Relaxed surfaces of LiTaW3Se2S6 (P63/mmc)

Miller indices refer to the conventional cell with roughly a = 6.5 Å, c = 13.6 Å. A slab's termination, or an adsorbate's site, needn't be the most stable one. Unless it was free, the lattice is the bulk crystal's, which may come from another functional.

A (0001) slab (4 Li, 24 S, 8 Se, 4 Ta and 12 W atoms), relaxed in r2SCAN:
52
Lattice="6.5093 0 0 0 11.2745 0 0 0 28.2486" pbc="T T F"
Li 0 11.27 7.834
Se 0 3.77 9.114
Se 3.255 9.386 9.106
S 1.659 0.961 9.232
S 4.85 0.961 9.232
S 3.255 3.741 9.23
S 1.608 6.587 9.229
S 4.901 6.587 9.229
S 0 9.354 9.232
Ta 0 0 10.795
W 3.255 0.005 10.786
W 1.645 2.817 10.787
W 4.865 2.817 10.787
Ta 3.255 5.639 10.774
W 0 5.666 10.787
W 1.618 8.443 10.785
W 4.891 8.443 10.785
S 1.654 0.954 12.34
S 4.855 0.954 12.34
S 3.255 3.735 12.343
S 1.606 6.592 12.342
S 4.903 6.592 12.342
S 0 9.364 12.34
Se 0 3.763 12.46
Se 3.255 9.393 12.463
Li 3.255 5.643 14.114
Li 0 11.268 14.134
Se 3.255 1.874 15.789
Se 0 7.519 15.785
S 0 1.902 15.906
S 1.601 4.683 15.908
S 4.909 4.683 15.908
S 3.255 7.548 15.909
S 1.649 10.32 15.907
S 4.861 10.32 15.907
W 1.61 2.82 17.461
W 4.899 2.82 17.461
W 0 5.632 17.463
Ta 3.255 5.637 17.454
W 1.637 8.469 17.463
W 4.873 8.469 17.463
W 3.255 11.246 17.462
Ta 0 11.273 17.474
S 0 1.896 19.018
S 1.595 4.677 19.017
S 4.914 4.677 19.017
S 3.255 7.557 19.017
S 1.647 10.324 19.019
S 4.863 10.324 19.019
Se 3.255 1.867 19.135
Se 0 7.526 19.142
Li 3.255 5.642 20.415

A (0001) slab (2 Li, 12 S, 4 Se, 2 Ta and 6 W atoms), relaxed in r2SCAN with the first 13 atoms held:
26
Lattice="6.5093 0 0 -3.2547 5.6372 0 0 0 26.5887" pbc="T T F"
Ta 0 0 10.787
W 3.255 0.013 10.787
W 1.639 2.812 10.787
W 4.871 2.812 10.787
S 1.652 0.954 12.342
S 4.858 0.954 12.342
S 3.255 3.73 12.342
Se 0 3.758 12.464
Li 0 0 14.124
Se 3.255 1.879 15.784
S 0 1.907 15.907
S -1.603 4.684 15.907
S 1.603 4.684 15.907
Li 0 0 7.868
Se 0 3.758 9.102
S 1.657 0.957 9.224
S 4.852 0.957 9.224
S 3.255 3.724 9.224
Ta 0 0 17.467
W -1.607 2.83 17.453
W 1.607 2.83 17.453
W 0 5.614 17.453
S 0 1.904 19.005
S -1.606 4.685 19.005
S 1.606 4.685 19.005
Se 3.255 1.879 19.126

A (10-11) slab (4 Li, 24 S, 8 Se, 4 Ta and 12 W atoms), relaxed in r2SCAN with the first 21 atoms held:
52
Lattice="6.5093 0 0 3.2547 14.4901 0 0 0 25.2863" pbc="T T F"
S 3.255 1.571 11.295
Se 6.509 1.695 11.317
Ta 3.255 7.03 11.53
W 6.509 7.025 11.542
W 4.893 14.272 11.536
W 8.125 14.272 11.536
S 1.603 5.227 11.803
S 4.906 5.227 11.803
S 4.906 12.117 12.643
S 8.112 12.117 12.643
Li 3.255 10.104 12.828
S 4.906 8.091 13.013
S 8.112 8.091 13.013
S 1.652 0.491 13.853
S 4.858 0.491 13.853
W 1.616 5.936 14.12
W 4.893 5.936 14.12
Ta 3.255 13.178 14.126
W 6.509 13.183 14.114
Se 3.255 4.022 14.339
S 6.509 4.146 14.361
S 8.121 9.097 7.159
S 4.899 9.44 7.276
S 4.97 1.525 7.529
S 4.888 14.206 7.501
Li 5.225 11.796 8.013
S 1.655 2.633 8.63
Ta 3.212 0.839 8.963
W 6.595 0.841 8.986
Se 6.49 6.197 9.053
S 3.269 6.524 9.054
W 5.044 8.234 9.07
W 7.974 8.19 9.071
Se 3.237 13.065 10.006
Li 2.989 4.129 10.112
S 6.515 13.181 10.076
S 3.252 9.262 10.362
Se 6.52 9.468 10.613
S 3.254 10.953 15.178
Li 6.61 1.817 15.278
Se 6.509 10.921 15.405
S 6.526 7.059 15.613
Se 3.244 7.161 15.678
S 3.253 14.055 16.436
W 3.37 4.923 16.59
Ta 6.364 4.943 16.585
W 4.652 12.166 16.638
W 8.365 12.164 16.64
Se 6.51 13.913 16.624
S 1.649 3.58 17.452
S 4.812 5.164 18.357
S 3.255 11.441 18.386

A (10-13) slab (6 Li, 36 S, 12 Se, 6 Ta and 18 W atoms), relaxed in r2SCAN with the first 29 atoms held:
78
Lattice="6.5093 0 0 3.2547 21.5451 0 0 0 25.1341" pbc="T T F"
S 1.652 3.779 10.699
S 4.858 3.779 10.699
Li 6.509 17.12 10.943
S 1.603 8.916 11.186
S 4.906 8.916 11.186
Ta 3.255 10.628 11.816
W 6.509 10.617 11.824
S 4.858 18.973 11.751
S 8.161 18.973 11.751
W 4.871 21.395 11.82
W 8.148 21.395 11.82
S 3.255 13.088 11.854
Se 6.509 13.142 11.968
S 6.509 1.534 12.471
Se 3.255 1.632 12.55
Li 6.509 4.135 12.689
Se 3.255 6.639 12.828
S 6.509 6.737 12.907
Se 3.255 16.674 13.41
S 6.509 16.728 13.524
W 1.616 8.42 13.558
W 4.893 8.42 13.558
S 4.906 10.842 13.627
S 8.112 10.842 13.627
W 3.255 19.198 13.554
Ta 6.509 19.188 13.562
S 4.858 20.899 14.191
S 8.161 20.899 14.191
Li 3.255 12.695 14.435
Se 6.509 5.729 7.095
Se 3.255 16.759 7.099
S 6.509 16.982 7.307
S 4.875 13.41 7.64
S 8.144 13.41 7.64
Li 6.509 0.148 7.728
S 1.646 1.89 8.149
S 4.863 1.89 8.149
S 3.255 5.615 8.18
W 3.255 14.968 8.447
Ta 6.509 15.066 8.407
W 1.309 4.161 8.453
W 5.2 4.161 8.453
Se 6.509 11.08 9.33
S 3.255 11.168 9.412
Li 3.255 7.638 9.583
Se 6.509 21.09 9.908
W 3.255 2.062 10.036
S 3.255 21.106 10.034
Ta 6.509 2.02 10.07
W 4.868 12.852 10.073
W 8.151 12.852 10.073
S 4.86 15.336 10.189
S 8.158 15.336 10.189
S 1.68 4.42 14.509
S 4.829 4.42 14.509
S 4.899 14.493 15.226
S 8.12 14.493 15.226
W 3.255 6.146 15.265
Ta 6.509 6.127 15.278
W 4.894 16.983 15.306
W 8.124 16.983 15.306
S 6.509 8.583 15.369
Se 3.255 8.676 15.488
Li 3.255 0.552 16.015
S 6.509 18.667 15.962
Se 3.255 18.754 16.048
W 1.965 3.927 16.729
W 4.544 3.927 16.729
Ta 3.255 14.802 17.015
W 6.509 14.881 16.957
Se 6.509 2.395 17.128
S 1.659 6.182 17.154
S 4.85 6.182 17.154
S 4.896 16.457 17.747
S 8.123 16.457 17.747
S 3.255 2.306 17.842
S 3.255 12.97 18.231
Se 6.509 13.111 18.325

A (10-12) slab (6 Li, 36 S, 12 Se, 6 Ta and 18 W atoms), relaxed in r2SCAN with the first 30 atoms held:
78
Lattice="6.5093 0 0 0 17.4728 0 0 0 27.82" pbc="T T F"
Se 3.255 0.305 11.814
S 1.603 4.583 11.757
S 4.906 4.583 11.757
S 0 0.416 11.872
W 1.616 2.196 12.174
W 4.893 2.196 12.174
Li 3.255 6.56 12.179
W 1.616 10.924 12.183
W 4.893 10.924 12.183
Li 0 15.297 12.179
S 0 12.704 12.485
Se 3.255 12.816 12.543
S 1.603 8.538 12.6
S 4.906 8.538 12.6
S 0 2.791 13.878
Se 3.255 2.867 13.979
S 1.652 16.043 14.057
S 4.858 16.043 14.057
Ta 0 0.373 14.332
W 3.255 0.365 14.342
W 0 9.118 14.322
Ta 3.255 9.11 14.332
S 1.603 10.913 14.606
S 4.906 10.913 14.606
Se 0 6.616 14.685
S 3.255 6.692 14.786
S 1.652 0.946 16.063
S 4.858 0.946 16.063
Se 0 14.14 16.121
S 3.255 14.252 16.179
Se 6.394 4.174 6.233
S 4.828 7.409 6.562
Se 0.002 15.155 6.632
S 3.26 16.298 7.21
S 3.217 3.848 7.429
W 4.994 5.568 7.732
Li 3.335 1.338 7.948
W 1.177 5.092 8.087
W 1.899 14.615 8.132
W 4.614 14.614 8.134
S 1.678 12.303 8.219
S 4.836 12.301 8.22
Li 4.136 8.404 8.633
S 3.069 6.286 9.216
Se 6.403 6.572 9.552
S 1.604 2.164 9.739
S 4.958 2.193 9.722
Ta 3.273 3.945 10.001
Ta 0.001 12.814 10.007
W 3.257 12.815 10.04
W 0.047 4.001 10.07
Se 3.257 10.298 10.35
S 6.505 10.39 10.441
S 1.66 14.655 10.396
S 4.853 14.655 10.398
Li 3.488 11.623 16.446
W 1.637 7.274 16.479
W 4.874 7.277 16.48
W 1.637 16.028 16.488
W 4.863 16.047 16.473
S 1.657 4.814 16.811
S 4.853 4.816 16.81
S 3.254 9.053 16.808
Se 0.003 9.163 16.863
Li 6.499 2.599 17.292
S 3.247 16.652 18.196
S 4.863 12.429 18.295
Se 0.008 16.724 18.296
Ta 0.001 5.365 18.491
W 3.255 5.511 18.476
Ta 3.328 14.283 18.619
W 6.388 14.253 18.613
S 1.618 7.171 18.965
S 4.892 7.171 18.966
S -0.001 3.449 19.642
S 1.551 13.216 19.773
Se 3.254 4.038 20.159
S 4.899 14.851 20.325

A (10-12) slab (6 Li, 36 S, 12 Se, 6 Ta and 18 W atoms), relaxed in r2SCAN:
78
Lattice="6.5093 0 0 0 17.4728 0 0 0 27.8398" pbc="T T F"
S 1.607 0.714 7.227
S 4.903 0.714 7.227
Se 0 14.201 7.822
S 3.255 14.228 7.93
W 0 16.637 7.931
Ta 3.255 16.589 7.893
S 1.616 7.567 8.47
S 4.893 7.567 8.47
Se 0 4.06 9.235
S 3.255 4.391 9.333
Li 3.255 1.863 9.392
W 1.648 14.725 9.724
W 4.861 14.725 9.724
W 1.464 5.964 9.897
W 5.045 5.964 9.897
Li 0 8.836 9.937
S 1.651 12.314 9.993
S 4.859 12.314 9.993
S 3.255 16.554 10.202
Se 0 16.626 10.3
S 3.255 6.567 11.434
S 1.611 2.292 11.521
S 4.898 2.292 11.521
Ta 0 12.798 11.747
W 3.255 12.815 11.747
Se 0 6.682 11.764
W 0 4.079 11.862
Ta 3.255 4.079 11.86
Se 3.255 10.306 12.035
S 0 10.37 12.127
S 1.654 14.578 12.134
S 4.855 14.578 12.134
Se 3.255 0.342 13.564
S 0 0.454 13.631
S 1.617 4.594 13.601
S 4.892 4.594 13.601
Li 3.255 6.56 13.92
W 1.614 10.904 13.876
W 4.895 10.904 13.876
Li 0 15.297 13.92
W 1.614 2.217 13.964
W 4.895 2.217 13.964
S 1.617 8.527 14.239
S 4.892 8.527 14.239
S 0 12.667 14.209
Se 3.255 12.779 14.276
S 0 2.751 15.712
S 1.654 16.016 15.706
S 4.855 16.016 15.706
Se 3.255 2.815 15.805
W 0 9.042 15.978
Ta 3.255 9.041 15.98
Ta 0 0.322 16.093
W 3.255 0.306 16.093
Se 0 6.439 16.076
S 1.611 10.829 16.319
S 4.898 10.829 16.319
S 3.255 6.554 16.406
Se 0 13.967 17.54
S 3.255 14.04 17.638
S 1.651 0.807 17.847
S 4.859 0.807 17.847
Li 0 4.284 17.903
W 1.464 7.156 17.943
W 5.045 7.156 17.943
W 1.648 15.869 18.116
W 4.861 15.869 18.116
Li 3.255 11.258 18.448
S 3.255 8.729 18.507
Se 0 9.061 18.605
S 1.616 5.554 19.37
S 4.893 5.554 19.37
W 0 13.956 19.909
Ta 3.255 14.005 19.947
S 3.255 16.366 19.91
Se 0 16.393 20.018
S 1.607 12.407 20.613
S 4.903 12.407 20.613

A (10-12) slab (6 Li, 36 S, 12 Se, 6 Ta and 18 W atoms), relaxed in r2SCAN with the first 30 atoms held:
78
Lattice="6.5093 0 0 0 17.4728 0 0 0 27.7193" pbc="T T F"
S 0 2.791 11.656
Se 3.255 2.867 11.757
S 1.652 16.043 11.835
S 4.858 16.043 11.835
Ta 0 0.373 12.11
W 3.255 0.365 12.12
W 0 9.118 12.1
Ta 3.255 9.11 12.11
S 1.603 10.913 12.384
S 4.906 10.913 12.384
Se 0 6.616 12.463
S 3.255 6.692 12.564
S 1.652 0.946 13.841
S 4.858 0.946 13.841
Se 0 14.14 13.899
S 3.255 14.252 13.957
Li 0 2.923 14.263
W 1.639 7.287 14.268
W 4.871 7.287 14.268
Li 3.255 11.659 14.263
W 1.639 16.032 14.258
W 4.871 16.032 14.258
S 3.255 9.067 14.57
Se 0 9.179 14.628
S 1.652 4.9 14.685
S 4.858 4.9 14.685
S 3.255 16.627 15.963
S 1.603 12.406 16.142
S 4.906 12.406 16.142
Se 0 16.703 16.063
Se 0 5.393 6.14
S 1.662 14.147 7.104
S 4.847 14.147 7.104
S 1.586 2.163 7.477
S 4.924 2.163 7.477
Ta 3.255 3.827 7.95
W 0 3.92 7.891
Ta 0 12.705 8.006
W 3.255 12.72 8.039
Se 3.255 10.29 8.098
S 0 10.353 8.207
S 1.6 4.644 9.522
S 4.909 4.644 9.522
Se 3.255 0.309 9.59
S 0 0.421 9.649
W 1.607 2.212 9.932
W 4.903 2.212 9.932
W 1.616 10.937 9.968
W 4.893 10.937 9.968
Li 0 15.402 10.035
Li 3.255 6.563 10.137
S 0 12.794 10.33
S 1.603 8.546 10.361
S 4.906 8.546 10.361
Se 3.255 12.877 10.422
Ta 0 5.442 16.4
W 3.255 5.437 16.409
W 0 14.221 16.415
Ta 3.255 14.203 16.439
Se 3.255 2.826 16.491
S 1.653 7.238 16.706
S 4.856 7.238 16.706
S 0 2.953 16.802
Li 0 8.262 18.22
S 1.614 14.788 18.156
S 4.895 14.788 18.156
Li 3.255 0.61 18.307
S 0 10.619 18.271
W 1.784 3.543 18.354
W 4.726 3.543 18.354
W 1.563 12.416 18.53
W 4.946 12.416 18.53
S 0 5.132 18.91
Se 3.255 5.439 19.03
Se 3.255 11.057 19.657
S 1.639 1.93 19.769
S 4.87 1.93 19.769
S 0 12.959 20.203

A (10-12) slab (6 Li, 36 S, 12 Se, 6 Ta and 18 W atoms), relaxed in r2SCAN with the first 30 atoms held:
78
Lattice="6.5093 0 0 0 17.4728 0 0 0 27.7193" pbc="T T F"
S 0 2.791 11.656
Se 3.255 2.867 11.757
S 1.652 16.043 11.835
S 4.858 16.043 11.835
Ta 0 0.373 12.11
W 3.255 0.365 12.12
W 0 9.118 12.1
Ta 3.255 9.11 12.11
S 1.603 10.913 12.384
S 4.906 10.913 12.384
Se 0 6.616 12.463
S 3.255 6.692 12.564
S 1.652 0.946 13.841
S 4.858 0.946 13.841
Se 0 14.14 13.899
S 3.255 14.252 13.957
Li 0 2.923 14.263
W 1.639 7.287 14.268
W 4.871 7.287 14.268
Li 3.255 11.659 14.263
W 1.639 16.032 14.258
W 4.871 16.032 14.258
S 3.255 9.067 14.57
Se 0 9.179 14.628
S 1.652 4.9 14.685
S 4.858 4.9 14.685
S 3.255 16.627 15.963
S 1.603 12.406 16.142
S 4.906 12.406 16.142
Se 0 16.703 16.063
Se 0 5.365 6.118
S 1.648 14.345 7.315
S 4.862 14.345 7.315
S 1.586 2.147 7.47
S 4.923 2.147 7.47
Ta 3.255 3.816 7.936
W 0 3.904 7.882
Li 0 16.062 7.92
Se 3.255 10.38 8.093
Ta 0 12.792 8.087
W 3.255 12.821 8.094
S 0 10.429 8.197
S 1.604 4.645 9.504
S 4.906 4.645 9.504
Se 3.255 0.304 9.598
S 0 0.418 9.661
W 1.611 2.216 9.926
W 4.898 2.216 9.926
W 1.616 10.968 9.976
W 4.893 10.968 9.976
Li 3.255 6.6 10.135
S 1.603 8.568 10.35
S 4.906 8.568 10.35
S 0 12.807 10.39
Se 3.255 12.896 10.47
Ta 0 5.441 16.4
W 3.255 5.436 16.411
W 0 14.22 16.415
Ta 3.255 14.203 16.439
Se 3.255 2.827 16.491
S 1.654 7.237 16.705
S 4.856 7.237 16.705
S 0 2.953 16.803
Li 0 8.251 18.205
S 1.613 14.787 18.158
S 4.896 14.787 18.158
Li 3.255 0.64 18.278
S 0 10.627 18.259
W 1.783 3.545 18.354
W 4.727 3.545 18.354
W 1.559 12.424 18.533
W 4.951 12.424 18.533
S 0 5.134 18.912
Se 3.255 5.44 19.031
S 1.64 1.929 19.766
S 4.87 1.929 19.766
Se 3.255 11.192 19.789
S 0 12.969 20.208

A (10-10) slab (4 Li, 24 S, 8 Se, 4 Ta and 12 W atoms), relaxed in r2SCAN with the first 22 atoms held:
52
Lattice="6.5093 0 0 0 13.3486 0 0 0 26.2025" pbc="T T F"
Li 3.255 0 11.208
W 0 3.337 11.195
Ta 3.255 3.337 11.208
Li 3.255 6.674 11.208
W 0 10.011 11.221
Ta 3.255 10.011 11.208
S 1.603 8.457 12.162
S 4.906 8.457 12.162
S 1.603 11.566 12.162
S 4.906 11.566 12.162
Se 0 1.66 13.087
S 3.255 1.783 13.115
S 3.255 4.892 13.115
Se 0 5.014 13.087
W 1.639 3.337 14.033
W 4.871 3.337 14.033
W 1.616 10.011 14.02
W 4.893 10.011 14.02
S 0 8.457 14.938
S 0 11.566 14.938
Se 3.255 8.334 14.966
Se 3.255 11.689 14.966
S 0 2.817 6.812
Se 3.255 4.109 7.155
S 3.255 11.485 7.378
W 1.388 3.336 8.588
W 5.121 3.336 8.588
W 1.902 10.251 8.809
W 4.607 10.251 8.809
Se 0 8.574 8.983
S 3.255 8.39 9.28
Se 0 11.876 9.331
S 1.611 1.736 10.214
S 4.899 1.736 10.214
S 1.573 4.954 10.232
S 4.936 4.954 10.232
S 1.668 5.023 15.857
S 4.842 5.023 15.857
S 1.608 1.835 16.018
S 4.901 1.835 16.018
W 3.255 3.417 16.697
Ta 0 3.565 16.805
Ta 0 9.984 16.886
W 3.255 10 16.86
Li 0 13.079 16.915
S 1.66 8.475 17.848
S 4.849 8.475 17.848
S 1.652 11.534 17.816
S 4.858 11.534 17.816
Li 0 6.674 17.978
Se 3.255 3.499 18.929
S 0 4.226 18.923

A (20-23) slab (10 Li, 60 S, 20 Se, 10 Ta and 30 W atoms), relaxed in r2SCAN with the first 52 atoms held:
130
Lattice="6.5093 0 0 3.2547 31.603 0 0 0 26.8054" pbc="T T F"
Li 6.509 16.915 11.17
W 1.616 12.584 11.771
W 4.893 12.584 11.771
S 6.509 14.388 11.827
Ta 3.255 28.389 11.765
W 6.509 28.396 11.754
S 4.906 30.212 11.792
S 8.112 30.212 11.792
Se 3.255 14.507 11.869
S 1.603 6.244 12.212
S 4.906 6.244 12.212
S 6.509 22.067 12.177
Se 3.255 22.156 12.266
Li 3.255 8.26 12.361
S 1.603 10.276 12.509
S 4.906 10.276 12.509
Se 6.509 25.966 12.455
S 3.255 26.055 12.545
Se 3.255 2.013 12.852
S 6.509 2.131 12.894
S 4.858 17.91 12.93
S 8.161 17.91 12.93
W 1.616 3.936 12.95
W 4.893 3.936 12.95
W 3.255 19.727 12.967
Ta 6.509 19.734 12.956
Li 3.255 31.208 13.551
Ta 3.255 11.079 14.146
W 6.509 11.086 14.135
S 1.603 12.902 14.173
S 4.906 12.902 14.173
W 4.871 26.877 14.152
W 8.148 26.877 14.152
S 3.255 28.681 14.208
Se 6.509 28.8 14.25
Se 3.255 4.846 14.647
S 6.509 4.758 14.558
S 4.858 20.537 14.593
S 8.161 20.537 14.593
Li 6.509 22.553 14.742
Se 6.509 8.656 14.836
S 3.255 8.745 14.926
S 4.858 24.569 14.89
S 8.161 24.569 14.89
Se 6.509 16.306 15.233
S 1.652 0.601 15.311
S 4.858 0.601 15.311
W 3.255 2.417 15.348
Ta 6.509 2.424 15.337
S 3.255 16.425 15.275
W 4.871 18.229 15.332
W 8.148 18.229 15.332
S 5.181 8.097 6.496
Se 5.031 23.788 6.575
Li 6.485 11.772 7.646
S 1.65 13.451 7.732
S 4.848 13.46 7.727
Se 3.254 29.092 7.668
Se 6.432 4.811 7.83
S 6.508 29.155 7.797
S 3.255 5.236 8.029
S 8.12 21.031 8.034
S 4.921 20.73 8.204
W 5.096 6.89 8.263
Ta 3.502 22.644 8.284
W 6.301 22.647 8.322
W 1.345 6.645 8.632
Li 3.277 2.495 9.032
Se 6.51 0.228 9.321
S 3.254 0.129 9.419
W 3.253 14.19 9.388
Ta 6.503 14.22 9.372
W 4.911 29.926 9.378
W 8.107 29.932 9.378
S 1.652 16.008 9.452
S 4.854 16.012 9.455
S 3.25 7.812 9.636
S 8.137 23.635 9.62
Se 6.441 8.137 9.973
Se 3.255 11.742 10.032
S 4.909 23.593 9.976
S 6.508 11.836 10.134
Li 3.183 25.712 10.078
S 4.905 27.605 10.116
S 8.108 27.615 10.114
S 1.603 3.617 10.548
S 4.923 3.64 10.54
W 6.535 5.484 10.511
Se 3.224 19.33 10.469
S 6.543 19.466 10.515
W 8.138 21.283 10.54
Ta 3.276 5.454 10.557
W 4.889 21.248 10.568
Li 3.473 13.87 15.858
W 3.254 25.367 16.537
Ta 6.51 25.382 16.541
W 1.549 9.552 16.587
W 4.953 9.553 16.578
S 3.277 11.329 16.586
Se 6.498 11.536 16.622
S 4.844 27.193 16.559
S 8.174 27.194 16.559
Li 6.414 5.18 16.925
S 3.25 19.066 16.948
S 1.631 3.226 16.991
S 4.871 3.216 16.993
Se 6.524 19.15 17.043
S 1.701 7.092 17.22
S 6.509 22.99 17.306
S 4.952 7.182 17.484
S 4.858 14.895 17.615
Se 3.254 22.981 17.648
W 1.674 0.919 17.672
W 4.834 0.912 17.673
W 6.386 16.745 17.688
Ta 3.327 16.778 17.689
S 6.508 30.731 17.674
Li 6.509 28.429 17.854
W 3.135 8.328 18.617
Ta 6.82 8.298 18.71
W 5.152 24.309 18.692
W 7.866 24.309 18.693
Se 3.256 31.136 18.795
S 1.722 10.153 19.049
S 8.06 15.877 18.979
S 4.936 9.879 19.088
Se 3.254 25.969 19.129
S 3.253 1.695 19.252
S 4.896 17.572 19.305
S 6.508 24.553 20.563

A (20-23) slab (10 Li, 60 S, 20 Se, 10 Ta and 30 W atoms), relaxed in r2SCAN with the first 52 atoms held:
130
Lattice="6.5093 0 0 3.2547 31.603 0 0 0 26.8054" pbc="T T F"
Li 6.509 16.915 11.17
W 1.616 12.584 11.771
W 4.893 12.584 11.771
S 6.509 14.388 11.827
Ta 3.255 28.389 11.765
W 6.509 28.396 11.754
S 4.906 30.212 11.792
S 8.112 30.212 11.792
Se 3.255 14.507 11.869
S 1.603 6.244 12.212
S 4.906 6.244 12.212
S 6.509 22.067 12.177
Se 3.255 22.156 12.266
Li 3.255 8.26 12.361
S 1.603 10.276 12.509
S 4.906 10.276 12.509
Se 6.509 25.966 12.455
S 3.255 26.055 12.545
Se 3.255 2.013 12.852
S 6.509 2.131 12.894
S 4.858 17.91 12.93
S 8.161 17.91 12.93
W 1.616 3.936 12.95
W 4.893 3.936 12.95
W 3.255 19.727 12.967
Ta 6.509 19.734 12.956
Li 3.255 31.208 13.551
Ta 3.255 11.079 14.146
W 6.509 11.086 14.135
S 1.603 12.902 14.173
S 4.906 12.902 14.173
W 4.871 26.877 14.152
W 8.148 26.877 14.152
S 3.255 28.681 14.208
Se 6.509 28.8 14.25
Se 3.255 4.846 14.647
S 6.509 4.758 14.558
S 4.858 20.537 14.593
S 8.161 20.537 14.593
Li 6.509 22.553 14.742
Se 6.509 8.656 14.836
S 3.255 8.745 14.926
S 4.858 24.569 14.89
S 8.161 24.569 14.89
Se 6.509 16.306 15.233
S 1.652 0.601 15.311
S 4.858 0.601 15.311
W 3.255 2.417 15.348
Ta 6.509 2.424 15.337
S 3.255 16.425 15.275
W 4.871 18.229 15.332
W 8.148 18.229 15.332
Se 5.031 23.795 6.58
S 4.937 8.343 6.673
Se 6.417 5.079 6.86
Li 6.464 11.707 7.631
S 1.643 13.43 7.734
S 4.847 13.447 7.728
Se 3.254 29.115 7.664
S 6.508 29.153 7.796
S 3.227 4.972 8.031
S 8.119 21.031 8.035
W 5 6.745 8.099
S 4.919 20.736 8.205
Ta 3.498 22.647 8.281
W 6.304 22.648 8.321
W 1.183 6.292 8.531
Li 3.339 2.533 8.906
Se 6.511 0.221 9.294
S 3.255 0.133 9.426
W 3.249 14.184 9.382
Ta 6.501 14.209 9.365
S 1.649 15.996 9.436
S 4.852 16 9.443
W 4.919 29.928 9.378
W 8.1 29.934 9.379
S 3.101 7.607 9.486
S 8.136 23.636 9.622
Se 6.401 7.939 9.794
Se 3.255 11.736 10.035
S 4.907 23.589 9.974
S 6.507 11.829 10.14
Li 3.183 25.705 10.082
S 4.904 27.604 10.115
S 8.108 27.615 10.113
S 1.595 3.582 10.545
S 4.957 3.62 10.525
Se 3.223 19.333 10.47
S 6.543 19.466 10.515
W 8.136 21.285 10.537
Ta 3.259 5.388 10.561
W 6.565 5.443 10.633
W 4.889 21.248 10.569
Li 3.475 13.873 15.861
W 3.254 25.367 16.536
Ta 6.509 25.381 16.542
W 1.554 9.555 16.585
W 4.95 9.554 16.577
S 3.278 11.332 16.586
Se 6.496 11.534 16.622
S 4.844 27.193 16.559
S 8.175 27.193 16.559
Li 6.41 5.209 16.905
S 3.249 19.064 16.949
S 1.633 3.228 16.99
S 4.869 3.218 16.992
Se 6.524 19.149 17.043
S 1.697 7.1 17.221
S 6.51 22.991 17.299
S 4.951 7.182 17.487
S 4.858 14.892 17.616
Se 3.255 22.973 17.646
W 1.685 0.93 17.676
W 4.823 0.922 17.677
W 6.387 16.743 17.688
Ta 3.327 16.774 17.69
S 6.508 30.734 17.653
Li 6.509 28.416 17.847
W 3.134 8.332 18.614
Ta 6.813 8.299 18.715
W 5.151 24.297 18.693
W 7.867 24.297 18.693
Se 3.256 31.293 18.94
S 1.716 10.156 19.043
S 8.06 15.869 18.978
S 4.936 9.883 19.088
Se 3.255 25.964 19.117
S 3.253 1.702 19.261
S 4.896 17.568 19.307
S 6.509 24.548 20.562

A (10-11) slab (8 Li, 48 S, 16 Se, 8 Ta and 24 W atoms), relaxed in r2SCAN with the first 42 atoms held:
104
Lattice="13.0187 0 0 3.2547 14.4901 0 0 0 25.2863" pbc="T T F"
S 1.603 2.684 11.071
S 4.906 2.684 11.071
S 8.112 2.684 11.071
S 11.416 2.684 11.071
Ta 3.255 0.881 11.345
W 6.509 0.886 11.333
Ta 9.764 0.881 11.345
W 13.019 0.886 11.333
W 4.871 8.129 11.339
W 8.148 8.129 11.339
W 11.38 8.129 11.339
W 14.657 8.129 11.339
Se 6.509 6.216 11.558
Se 13.019 6.216 11.558
S 3.255 6.34 11.58
S 9.764 6.34 11.58
Se 3.255 13.095 12.423
Se 9.764 13.095 12.423
S 6.509 13.197 12.497
S 13.019 13.197 12.497
Li 3.255 3.955 12.643
Li 9.764 3.955 12.643
S 3.255 9.204 12.789
S 9.764 9.204 12.789
Se 6.509 9.306 12.863
Se 13.019 9.306 12.863
S 3.255 1.571 13.706
S 9.764 1.571 13.706
Se 6.509 1.695 13.728
Se 13.019 1.695 13.728
Ta 3.255 7.03 13.941
Ta 9.764 7.03 13.941
W 4.893 14.272 13.947
W 8.125 14.272 13.947
W 11.403 14.272 13.947
W 14.635 14.272 13.947
W 6.509 7.025 13.953
W 13.019 7.025 13.953
S 1.603 5.227 14.215
S 4.906 5.227 14.215
S 8.112 5.227 14.215
S 11.416 5.227 14.215
Se 4.207 10.149 6.722
Se 10.187 10.033 6.751
S 6.504 10.191 6.763
Se 3.23 1.466 6.996
Se 9.786 2.683 6.959
S 14.382 9.916 7.035
S 6.464 2.91 7.912
S 13.064 3.119 7.997
Li 12.907 5.407 8.648
W 3.094 9.226 8.72
Ta 6.594 9.142 8.832
W 9.752 9.173 8.8
W 1.785 1.881 8.888
W 4.722 1.873 8.892
W 8.519 1.923 8.92
W 11.039 1.909 8.917
Ta 13.196 9.144 8.86
S 1.702 7.297 9.036
S 8.187 7.352 8.98
S 11.411 7.415 8.972
S 4.83 7.459 8.959
S 4.828 14.274 9.813
S 8.189 14.267 9.804
S 11.383 14.292 9.752
S 14.655 14.276 9.766
S 4.84 10.285 10.139
S 8.188 10.337 10.208
S 11.411 10.294 10.16
Li 6.462 12.282 10.195
Li 12.979 12.333 10.201
S 14.71 10.34 10.3
S 14.582 12.061 14.987
Li 3.294 10.068 15.085
Li 9.811 10.119 15.091
S 4.862 12.107 15.126
S 8.086 12.064 15.078
S 11.434 12.116 15.147
S 4.89 8.109 15.535
S 8.084 8.134 15.482
S 11.445 8.126 15.473
S 14.637 8.125 15.521
S 11.317 0.614 16.25
S 1.608 0.496 16.314
S 8.189 0.452 16.328
S 4.831 0.558 16.307
W 1.98 6.002 16.369
W 4.499 5.988 16.367
W 8.297 6.038 16.395
W 11.233 6.029 16.398
Ta 3.077 13.257 16.426
W 6.521 13.228 16.487
Ta 9.679 13.259 16.454
Li 13.131 2.504 16.638
W 13.179 13.175 16.567
S 12.973 4.792 17.289
S 6.555 5.001 17.375
Se 3.233 5.228 18.327
Se 9.789 6.445 18.29
S 14.91 12.485 18.252
S 9.769 12.21 18.524
Se 6.087 12.368 18.536
Se 12.066 12.252 18.565
